Relaxed surfaces of Pd2S (Cmcm)

Miller indices refer to the conventional cell with roughly a = 4.0 Å, b = 13.4 Å, c = 4.0 Å. A slab's termination, or an adsorbate's site, needn't be the most stable one. Unless it was free, the lattice is the bulk crystal's, which may come from another functional.

A (010) slab (8 Pd and 4 S atoms), relaxed in r2SCAN:
12
Lattice="3.8957 0 0 0 4.0173 0 0 0 25.7812" pbc="T T F"
S 0 1.004 7.127
Pd 0 3.013 8.342
Pd 1.948 1.004 8.371
Pd 1.948 3.013 10.429
Pd 0 1.004 10.454
S 0 3.013 11.673
S 1.948 1.004 14.109
Pd 1.948 3.013 15.327
Pd 0 1.004 15.352
Pd 1.948 1.004 17.439
Pd 0 3.013 17.41
S 1.948 3.013 18.654
